Relaxed crystal structures

LiCuMn2O4 (C2/m), relaxed in r2SCAN+U:
{"group": "C2/m", "cell": {"a": 5.534, "b": 2.846, "c": 10.583, "beta": 95.44}, "sites": [["Cu", "2a", 0, 0, 0], ["Li", "2c", 0, 0, 0.5], ["Mn", "4i", 0.679, 0, 0.272], ["O", "4i", 0.0196, 0, 0.1733], ["O", "4i", 0.322, 0, 0.3774]]}

Li5Cu3Mn4O12 (C2/m), relaxed in r2SCAN+U:
{"group": "C2/m", "cell": {"a": 4.962, "b": 8.59, "c": 10.387, "beta": 90.02}, "sites": [["Cu", "2a", 0, 0, 0], ["Cu", "4g", 0, 0.323, 0], ["Li", "2c", 0, 0, 0.5], ["Li", "4h", 0, 0.3396, 0.5], ["Li", "4i", 0.6694, 0, 0.2674], ["Mn", "8j", 0.6685, 0.3331, 0.274], ["O", "4i", 0.022, 0, 0.1756], ["O", "8j", 0.9927, 0.324, 0.1757], ["O", "4i", 0.3092, 0, 0.3766], ["O", "8j", 0.3485, 0.3202, 0.3749]]}

Li3CuMn8O16 (Pmm2), relaxed in r2SCAN+U:
{"group": "Pmm2", "cell": {"a": 5.707, "b": 5.746, "c": 8.708}, "sites": [["Cu", "1a", 0, 0, 0.3833], ["Li", "1b", 0, 0.5, 0.6129], ["Li", "1d", 0.5, 0.5, 0.888], ["Li", "1c", 0.5, 0, 0.1129], ["Mn", "2g", 0, 0.2505, -0.0013], ["Mn", "2h", 0.5, 0.2513, 0.5011], ["Mn", "2e", 0.25, 0, 0.7519], ["Mn", "2f", 0.2516, 0.5, 0.2494], ["O", "2g", 0, 0.2773, 0.2516], ["O", "2g", 0, 0.2204, 0.7485], ["O", "2h", 0.5, 0.2202, 0.7524], ["O", "2h", 0.5, 0.2785, 0.2476], ["O", "2e", 0.2252, 0, 0.9746], ["O", "2f", 0.225, 0.5, 0.0265], ["O", "2f", 0.2734, 0.5, 0.4716], ["O", "2e", 0.2724, 0, 0.528]]}

LiMn2O4 (P4332), relaxed in r2SCAN+U:
{"group": "P4_332", "cell": {"a": 8.264}, "sites": [["Li", "8c", 0.0043, 0.0043, 0.0043], ["Mn", "4b", 0.625, 0.625, 0.625], ["Mn", "12d", 0.125, 0.3851, 0.8649], ["O", "8c", 0.3816, 0.3816, 0.3816], ["O", "24e", 0.1586, 0.855, 0.1174]]}

LiMn2O4 (P-4m2), relaxed in r2SCAN+U:
{"group": "P-4m2", "cell": {"a": 5.733, "c": 8.617}, "sites": [["Li", "1a", 0, 0, 0], ["Li", "1c", 0.5, 0.5, 0.5], ["Li", "2g", 0, 0.5, 0.2507], ["Mn", "4k", 0.2557, 0.5, 0.869], ["Mn", "4j", 0.2547, 0, 0.3818], ["O", "4j", 0.2702, 0, 0.1603], ["O", "4k", 0.2758, 0.5, 0.1235], ["O", "4j", 0.2217, 0, 0.6065], ["O", "4k", 0.2144, 0.5, 0.6134]]}

Li5Mn2O8 (Pm), relaxed in r2SCAN+U:
{"group": "Pm", "cell": {"a": 5.297, "b": 6.402, "c": 4.944, "beta": 90.14}, "sites": [["Li", "2c", 0.331, 0.2484, 0.987], ["Li", "2c", 0.6825, 0.2543, 0.4872], ["Li", "1a", 0.1715, 0, 0.4851], ["Mn", "1a", 0.83, 0, -0.0086], ["Mn", "1b", 0.1833, 0.5, 0.4972], ["O", "2c", 0.6787, 0.2082, 0.8791], ["O", "1a", 0.1335, 0, 0.884], ["O", "1a", 0.8276, 0, 0.334], ["O", "2c", 0.3246, 0.2821, 0.3804], ["O", "1b", 0.8814, 0.5, 0.4232], ["O", "1b", 0.2158, 0.5, 0.828]]}

Li2NiMn2AlO8 (C2/m), relaxed in r2SCAN:
{"group": "C2/m", "cell": {"a": 9.87, "b": 5.662, "c": 5.622, "beta": 123.56}, "sites": [["Li", "4i", 0.3843, 0, 0.1245], ["Al", "2c", 0, 0, 0.5], ["Ni", "2a", 0, 0, 0], ["Mn", "4f", 0.25, 0.25, 0.5], ["O", "4i", 0.2541, 0, 0.2837], ["O", "4i", 0.2335, 0, 0.7121], ["O", "8j", 0.9813, 0.2221, 0.7325]]}

Li2NiMn2AlO8 (C2/m), relaxed in r2SCAN+U:
{"group": "C2/m", "cell": {"a": 9.871, "b": 5.693, "c": 5.631, "beta": 123.55}, "sites": [["Li", "4i", 0.3846, 0, 0.1255], ["Al", "2c", 0, 0, 0.5], ["Ni", "2a", 0, 0, 0], ["Mn", "4f", 0.25, 0.25, 0.5], ["O", "4i", 0.2548, 0, 0.2835], ["O", "4i", 0.2336, 0, 0.7117], ["O", "8j", 0.9813, 0.2217, 0.7317]]}

Li2NiMn2AlO8 (P21), relaxed in r2SCAN+U:
{"group": "P2_1", "cell": {"a": 5.693, "b": 8.029, "c": 5.767, "beta": 91.65}, "sites": [["Li", "2a", 0.2449, 0, 0.248], ["Li", "2a", 0.2536, 0.2581, 0.7519], ["Ni", "2a", 0.2469, 0.6294, 0.0006], ["Mn", "2a", 0.2451, 0.6294, 0.4995], ["Mn", "2a", 0.4936, 0.3767, 0.2514], ["Al", "2a", 0.0065, 0.8823, 0.7494], ["O", "2a", 0.0121, 0.6146, 0.2664], ["O", "2a", 0.0316, 0.6436, 0.748], ["O", "2a", 0.239, 0.3905, 0.033], ["O", "2a", 0.2486, 0.8656, 0.5255], ["O", "2a", 0.2503, 0.3924, 0.474], ["O", "2a", 0.2611, 0.8673, 0.9666], ["O", "2a", 0.4669, 0.6159, 0.2515], ["O", "2a", 0.4892, 0.6446, 0.7326]]}

Li2NiMn2AlO8 (P212121), relaxed in r2SCAN+U:
{"group": "P2_12_12_1", "cell": {"a": 8.22, "b": 8.005, "c": 8.008}, "sites": [["Li", "4a", -0.0012, 0.0034, 0.0027], ["Li", "4a", 0.2515, 0.2467, 0.2474], ["Ni", "4a", 0.6269, 0.6219, 0.6265], ["Mn", "4a", 0.1226, 0.3719, 0.8752], ["Mn", "4a", 0.8713, 0.1267, 0.3773], ["Al", "4a", 0.3781, 0.8754, 0.126], ["O", "4a", 0.3872, 0.3858, 0.3874], ["O", "4a", 0.8624, 0.8612, 0.8649], ["O", "4a", 0.6448, 0.6357, 0.8645], ["O", "4a", 0.8755, 0.6405, 0.6405], ["O", "4a", 0.6431, 0.8601, 0.6406], ["O", "4a", 0.6073, 0.6094, 0.3886], ["O", "4a", 0.6044, 0.3861, 0.6126], ["O", "4a", 0.3737, 0.6092, 0.609]]}
